Relaxed point defects in Fe2SiGeZr2 (Pmma)

Each is one defect in a periodic cell, named by the atoms that it adds and removes. Nearby atoms may have rearranged, and its site needn't be the most stable one. Unless it was free, the lattice is the bulk crystal's, which may come from another functional.

One Zr vacancy (Fe16Ge8Si8Zr15, net moment 39.1 μB), relaxed in r2SCAN:
47
Lattice="5.2785 -5.2805 -6.8972 5.2785 5.2805 -6.8972 5.2785 5.2805 6.8972" pbc="T T T"
Zr 9.229 -0.006 -11.374
Zr 9.235 2.64 -9.273
Si 9.246 0.007 -8.562
Ge 6.598 2.64 -8.583
Ge 11.877 2.64 -8.558
Ge 6.598 -2.64 -8.537
Fe 7.929 -1.274 -6.886
Fe 5.286 1.292 -6.903
Fe 7.91 1.292 -6.903
Fe 10.557 1.281 -6.885
Fe 5.286 3.989 -6.903
Fe 7.91 3.989 -6.903
Fe 10.557 3.999 -6.885
Fe 13.197 3.999 -6.885
Ge 4.071 -2.64 -5.203
Si 6.598 -0.057 -5.249
Ge 9.229 2.64 -5.225
Si 6.598 5.337 -5.249
Si 11.877 5.291 -5.242
Zr 3.951 0.006 -4.476
Zr 9.245 0.006 -4.476
Zr 6.598 2.64 -4.528
Zr 11.877 2.64 -4.516
Zr 9.245 5.275 -4.476
Zr 6.598 0.003 -2.415
Zr 3.951 2.64 -2.376
Zr 9.245 2.64 -2.376
Zr 6.598 5.277 -2.415
Zr 11.877 5.271 -2.415
Zr 9.239 7.921 -2.376
Si 3.967 -0.007 -1.665
Si 9.229 -0.007 -1.665
Ge 6.598 2.64 -1.678
Si 9.229 5.288 -1.665
Fe 2.651 1.274 0.012
Fe 5.276 1.305 0.003
Fe 7.92 1.305 0.003
Fe 10.545 1.274 0.012
Fe 5.276 3.976 0.003
Fe 7.92 3.976 0.003
Fe 10.545 4.007 0.012
Fe 7.918 6.562 0.012
Ge 3.847 2.64 1.694
Si 6.598 5.27 1.655
Ge 9.245 7.921 1.672
Zr 6.598 2.64 2.36
Zr 6.598 5.29 4.483

One Fe vacancy (Fe15Ge8Si8Zr16, net moment 36.7 μB), relaxed in r2SCAN:
47
Lattice="5.2785 -5.2805 -6.8972 5.2785 5.2805 -6.8972 5.2785 5.2805 6.8972" pbc="T T T"
Zr 9.243 0.005 -11.399
Zr 9.234 2.642 -9.301
Si 9.242 0.004 -8.553
Ge 6.602 2.633 -8.568
Ge 11.871 2.635 -8.573
Ge 6.584 -2.657 -8.495
Fe 7.923 -1.283 -6.891
Fe 5.278 -1.242 -6.897
Fe 5.278 1.289 -6.897
Fe 7.919 1.286 -6.898
Fe 10.557 1.286 -6.897
Fe 5.278 3.973 -6.897
Fe 7.921 3.988 -6.902
Fe 10.557 3.993 -6.897
Fe 13.193 3.988 -6.893
Si 6.601 5.277 -5.285
Si 6.602 0.007 -5.245
Ge 9.243 2.635 -5.221
Si 11.872 5.274 -5.245
Zr 6.594 -2.645 -4.546
Zr 3.953 -0.011 -4.472
Zr 9.234 -0.004 -4.46
Zr 6.601 2.642 -4.509
Zr 11.88 2.642 -4.493
Zr 9.237 5.275 -4.468
Zr 6.598 -0.006 -2.43
Zr 3.947 2.644 -2.385
Zr 9.241 2.636 -2.351
Zr 6.601 5.277 -2.437
Zr 11.883 5.27 -2.426
Zr 9.234 7.923 -2.388
Si 3.964 -0.006 -1.653
Ge 6.588 2.643 -1.671
Si 9.233 5.288 -1.653
Si 9.234 -0.004 -1.612
Fe 2.676 1.273 0.007
Fe 5.278 1.286 0
Fe 7.881 1.273 -0.007
Fe 5.278 3.994 0
Fe 7.913 3.997 -0.006
Fe 7.916 6.566 0
Ge 9.252 2.623 1.598
Ge 3.969 2.643 1.671
Si 6.593 5.285 1.656
Ge 9.234 7.913 1.67
Zr 6.61 2.644 2.385
Zr 6.593 5.285 4.502

One Ge vacancy (Fe16Ge7Si8Zr16, net moment 38.6 μB), relaxed in r2SCAN:
47
Lattice="5.2785 -5.2805 -6.8972 5.2785 5.2805 -6.8972 5.2785 5.2805 6.8972" pbc="T T T"
Zr 9.243 0.005 -11.355
Zr 9.306 2.64 -9.235
Ge 6.598 -2.64 -8.562
Ge 6.598 2.64 -8.567
Si 9.241 0.006 -8.529
Fe 5.283 -3.992 -6.89
Fe 5.283 -1.288 -6.89
Fe 7.913 -1.288 -6.89
Fe 5.273 1.287 -6.887
Fe 7.923 1.287 -6.887
Fe 10.613 1.348 -6.945
Fe 10.613 3.932 -6.945
Fe 13.14 3.932 -6.945
Fe 5.273 3.993 -6.887
Fe 7.923 3.993 -6.887
Si 6.598 0 -5.239
Ge 9.239 2.64 -5.227
Si 6.598 5.28 -5.239
Si 11.877 5.276 -5.249
Zr 6.598 -2.64 -4.548
Zr 3.964 -0.005 -4.458
Zr 9.232 -0.005 -4.458
Zr 6.598 2.64 -4.497
Zr 11.877 2.64 -4.52
Zr 9.232 5.285 -4.458
Zr 6.598 -0.058 -2.377
Zr 3.963 2.64 -2.374
Zr 9.234 2.64 -2.374
Zr 6.598 5.339 -2.377
Zr 11.877 5.282 -2.421
Zr 9.169 7.921 -2.337
Ge 6.598 2.64 -1.655
Si 3.963 -0.006 -1.632
Si 9.233 -0.006 -1.632
Si 9.233 5.287 -1.632
Fe 2.634 1.288 0.008
Fe 5.275 1.269 0.011
Fe 7.921 1.269 0.011
Fe 5.275 4.012 0.011
Fe 7.921 4.012 0.011
Fe 7.862 6.629 -0.048
Si 6.598 5.285 1.648
Ge 3.961 2.64 1.671
Ge 9.235 2.64 1.671
Ge 9.236 7.921 1.671
Zr 6.598 2.64 2.39
Zr 6.598 5.279 4.476

One Si vacancy (Fe16Ge8Si7Zr16, net moment 39 μB), relaxed in r2SCAN:
47
Lattice="5.2785 -5.2805 -6.8972 5.2785 5.2805 -6.8972 5.2785 5.2805 6.8972" pbc="T T T"
Zr 9.259 0 -11.402
Zr 9.242 2.634 -9.297
Ge 6.598 -2.64 -8.565
Si 9.237 0 -8.554
Ge 6.598 2.64 -8.565
Ge 11.877 2.642 -8.568
Fe 5.321 -4.032 -6.858
Fe 7.918 -1.287 -6.905
Fe 7.918 1.287 -6.905
Fe 10.558 1.284 -6.903
Fe 5.321 4.032 -6.858
Fe 7.875 4.032 -6.858
Fe 10.551 3.992 -6.905
Fe 13.202 3.992 -6.905
Si 11.877 5.281 -5.255
Si 6.598 0 -5.248
Ge 9.232 2.645 -5.241
Zr 6.598 -2.669 -4.546
Zr 3.959 0 -4.473
Zr 9.237 0 -4.473
Zr 11.877 2.642 -4.517
Zr 6.598 2.669 -4.546
Zr 9.215 5.281 -4.504
Zr 6.598 0 -2.435
Zr 3.964 2.646 -2.4
Zr 9.232 2.646 -2.4
Zr 6.598 5.281 -2.381
Zr 11.877 5.281 -2.44
Zr 9.232 7.915 -2.4
Ge 6.598 2.639 -1.671
Si 9.238 5.281 -1.657
Si 3.957 0 -1.645
Si 9.239 0 -1.645
Fe 2.597 1.248 0.039
Fe 5.273 1.288 -0.008
Fe 7.923 1.288 -0.008
Fe 5.279 3.997 -0.006
Fe 7.917 3.997 -0.006
Fe 10.557 3.994 -0.008
Fe 7.917 6.565 -0.006
Fe 10.557 6.567 -0.008
Si 6.598 5.281 1.647
Ge 3.954 2.636 1.657
Ge 9.242 2.636 1.657
Ge 9.242 7.925 1.657
Zr 6.598 2.639 2.38
Zr 6.598 5.281 4.482
